Relaxed structures: Sc5Pd4Ge6

One point defect at a time was put into Sc5Pd4Ge6: Sc vacancy (13-fold site); Pd vacancy; Ne interstitial. The perfect cell has 30 atoms. Its lattice was held, and the atoms relaxed.

Sc5Pd4Ge6 (C2/m), relaxed in r2SCAN:
{"group": "C2/m", "cell": {"a": 13.933, "b": 9.773, "c": 4.031, "beta": 106.82}, "sites": [["Ge", "4i", 0.0919, 0.5, 0.092], ["Ge", "8j", 0.1413, 0.1255, 0.6411], ["Pd", "8j", 0.1701, 0.2688, 0.1699], ["Sc", "2a", 0, 0, 0], ["Sc", "4h", 0, 0.3305, 0.5], ["Sc", "4i", 0.2307, 0.5, 0.7311]]}

Sc5Pd4Ge6 (C2/m), relaxed in PBEsol:
{"group": "C2/m", "cell": {"a": 13.767, "b": 9.729, "c": 4.007, "beta": 106.92}, "sites": [["Ge", "4i", 0.0927, 0.5, 0.0926], ["Ge", "8j", 0.141, 0.1263, 0.6412], ["Pd", "8j", 0.1706, 0.2691, 0.1708], ["Sc", "2a", 0, 0, 0], ["Sc", "4h", 0, 0.332, 0.5], ["Sc", "4i", 0.2311, 0.5, 0.7309]]}

A neutral Sc vacancy (13-fold site) in Sc5Pd4Ge6 (C2/m), 30-atom cell, relaxed in r2SCAN:
{"group": "C2", "cell": {"a": 13.933, "b": 9.773, "c": 8.063, "beta": 106.82}, "sites": [["Ge", "4c", 0.0901, 0.4958, 0.7967], ["Ge", "4c", 0.0905, 0.4952, 0.2934], ["Ge", "4c", 0.1308, 0.1415, 0.0646], ["Ge", "4c", 0.1397, 0.8795, 0.0695], ["Ge", "4c", 0.1417, 0.8718, 0.5711], ["Ge", "4c", 0.1431, 0.1246, 0.5727], ["Pd", "4c", 0.1657, 0.7308, 0.3308], ["Pd", "4c", 0.1701, 0.73, 0.837], ["Pd", "4c", 0.1753, 0.2673, 0.3418], ["Pd", "4c", 0.1758, 0.2683, 0.8339], ["Sc", "2a", 0, 0.6655, 0], ["Sc", "2b", 0, 0.3298, 0.5], ["Sc", "2b", 0, 0.6667, 0.5], ["Sc", "4c", 0.0004, 0.002, 0.249], ["Sc", "4c", 0.2302, 0.4961, 0.1128], ["Sc", "4c", 0.2306, 0.5003, 0.618]]}

A neutral Sc vacancy (13-fold site) in Sc5Pd4Ge6 (C2/m), 30-atom cell, relaxed in PBEsol:
{"group": "C2", "cell": {"a": 13.767, "b": 9.729, "c": 8.014, "beta": 106.92}, "sites": [["Ge", "4c", 0.091, 0.4957, 0.298], ["Ge", "4c", 0.0918, 0.4946, 0.7928], ["Ge", "4c", 0.1261, 0.1455, 0.5619], ["Ge", "4c", 0.1374, 0.8788, 0.5682], ["Ge", "4c", 0.141, 0.8707, 0.0711], ["Ge", "4c", 0.1427, 0.1255, 0.0727], ["Pd", "4c", 0.1664, 0.7302, 0.8311], ["Pd", "4c", 0.1711, 0.7291, 0.3378], ["Pd", "4c", 0.1759, 0.2672, 0.8418], ["Pd", "4c", 0.1769, 0.2696, 0.3346], ["Sc", "2a", 0, 0.3308, 0], ["Sc", "2a", 0, 0.6646, 0], ["Sc", "2b", 0, 0.6634, 0.5], ["Sc", "4c", 0.0005, 0.0002, 0.7514], ["Sc", "4c", 0.2317, 0.5, 0.1188], ["Sc", "4c", 0.232, 0.4974, 0.6129]]}

A neutral Pd vacancy in Sc5Pd4Ge6 (C2/m), 30-atom cell, relaxed in r2SCAN:
29
Lattice="-8.0628 0 0 -2.0157 -4.8864 6.6683 -2.0157 4.8864 6.6683" pbc="T T T"
Sc -4.026 0.011 0.017
Ge -6.056 -1.192 1.885
Ge -2.004 -1.201 1.886
Ge -5.922 1.303 1.921
Ge -2.137 1.291 1.918
Sc -8.052 0.044 3.567
Sc -4.04 0.02 3.588
Pd -6.041 -2.257 4.385
Pd -2.024 -2.251 4.381
Pd -6.043 2.254 4.389
Pd -2.023 2.26 4.385
Ge -2.011 0.013 5.436
Ge -6.052 -0.013 5.467
Sc -8.105 -1.668 6.641
Sc -3.99 -1.656 6.655
Sc -8.031 1.65 6.712
Sc -4.062 1.661 6.678
Sc -2.023 4.856 6.684
Ge -6.047 -0.116 7.931
Ge -10.079 0.006 7.89
Pd -10.08 -2.287 8.901
Pd -10.076 2.261 8.94
Pd -6.046 2.253 8.898
Sc -8.059 -0.033 9.746
Sc -4.036 -0.022 9.738
Ge -10.078 1.212 11.437
Ge -6.05 1.222 11.436
Ge -10.081 -1.249 11.466
Ge -6.047 -1.23 11.458

A neutral Pd vacancy in Sc5Pd4Ge6 (C2/m), 30-atom cell, relaxed in PBEsol:
29
Lattice="-8.0138 0 0 -2.0035 -4.8643 6.5857 -2.0035 4.8643 6.5857" pbc="T T T"
Ge -6.014 -1.183 1.853
Ge -1.998 -1.191 1.852
Ge -5.858 1.328 1.902
Ge -2.152 1.316 1.902
Sc -8.001 0.044 3.515
Sc -4.018 -0.005 3.549
Pd -6.006 -2.242 4.318
Pd -2.01 -2.235 4.314
Pd -6.007 2.236 4.339
Pd -2.009 2.248 4.334
Ge -6.017 -0.018 5.397
Ge -1.996 0.014 5.358
Sc -6.002 -4.849 6.598
Sc -8.062 -1.645 6.552
Sc -3.959 -1.636 6.566
Sc -7.979 1.625 6.636
Sc -4.04 1.638 6.596
Sc -2.013 4.84 6.6
Ge -10.018 0.003 7.804
Ge -6.01 -0.148 7.861
Pd -10.018 -2.282 8.798
Pd -6.009 2.228 8.791
Pd -10.016 2.255 8.829
Sc -8.019 -0.028 9.632
Sc -4.004 -0.014 9.624
Ge -10.018 -1.254 11.326
Ge -6.011 -1.238 11.294
Ge -10.017 1.215 11.301
Ge -6.014 1.222 11.295

A neutral Ne interstitial in Sc5Pd4Ge6 (C2/m), 30-atom cell, relaxed in r2SCAN:
{"group": "C2", "cell": {"a": 13.933, "b": 9.773, "c": 8.063, "beta": 106.82}, "sites": [["Ge", "4c", 0.0918, 0.5032, 0.5458], ["Ge", "4c", 0.0924, 0.4973, 0.0466], ["Ge", "4c", 0.1364, 0.1203, 0.3152], ["Ge", "4c", 0.1417, 0.122, 0.8227], ["Ge", "4c", 0.1468, 0.8702, 0.824], ["Ge", "4c", 0.147, 0.8688, 0.3219], ["Ne", "2b", 0, 0.8085, 0.5], ["Pd", "4c", 0.1643, 0.2686, 0.5835], ["Pd", "4c", 0.167, 0.2667, 0.0818], ["Pd", "4c", 0.1721, 0.7263, 0.0851], ["Pd", "4c", 0.1875, 0.7223, 0.5935], ["Sc", "2a", 0, 0.9987, 0], ["Sc", "2b", 0, 0.0464, 0.5], ["Sc", "4c", 0.0003, 0.6652, 0.237], ["Sc", "4c", 0.0005, 0.3294, 0.7504], ["Sc", "4c", 0.2307, 0.4991, 0.8646], ["Sc", "4c", 0.2315, 0.4988, 0.3667]]}

A neutral Ne interstitial in Sc5Pd4Ge6 (C2/m), 30-atom cell, relaxed in PBEsol:
{"group": "C2", "cell": {"a": 13.767, "b": 9.729, "c": 8.014, "beta": 106.92}, "sites": [["Ge", "4c", 0.0926, 0.5028, 0.5462], ["Ge", "4c", 0.0932, 0.4972, 0.047], ["Ge", "4c", 0.1358, 0.1209, 0.3146], ["Ge", "4c", 0.1413, 0.1226, 0.8226], ["Ge", "4c", 0.1466, 0.8691, 0.8236], ["Ge", "4c", 0.1469, 0.8679, 0.3223], ["Ne", "2b", 0, 0.8129, 0.5], ["Pd", "4c", 0.1651, 0.2687, 0.5835], ["Pd", "4c", 0.1675, 0.2666, 0.0822], ["Pd", "4c", 0.1726, 0.7261, 0.0855], ["Pd", "4c", 0.1871, 0.7219, 0.5934], ["Sc", "2a", 0, 0.9974, 0], ["Sc", "2b", 0, 0.0496, 0.5], ["Sc", "4c", 0.0003, 0.6632, 0.2374], ["Sc", "4c", 0.0006, 0.3307, 0.7509], ["Sc", "4c", 0.2311, 0.4986, 0.865], ["Sc", "4c", 0.2318, 0.4987, 0.3667]]}
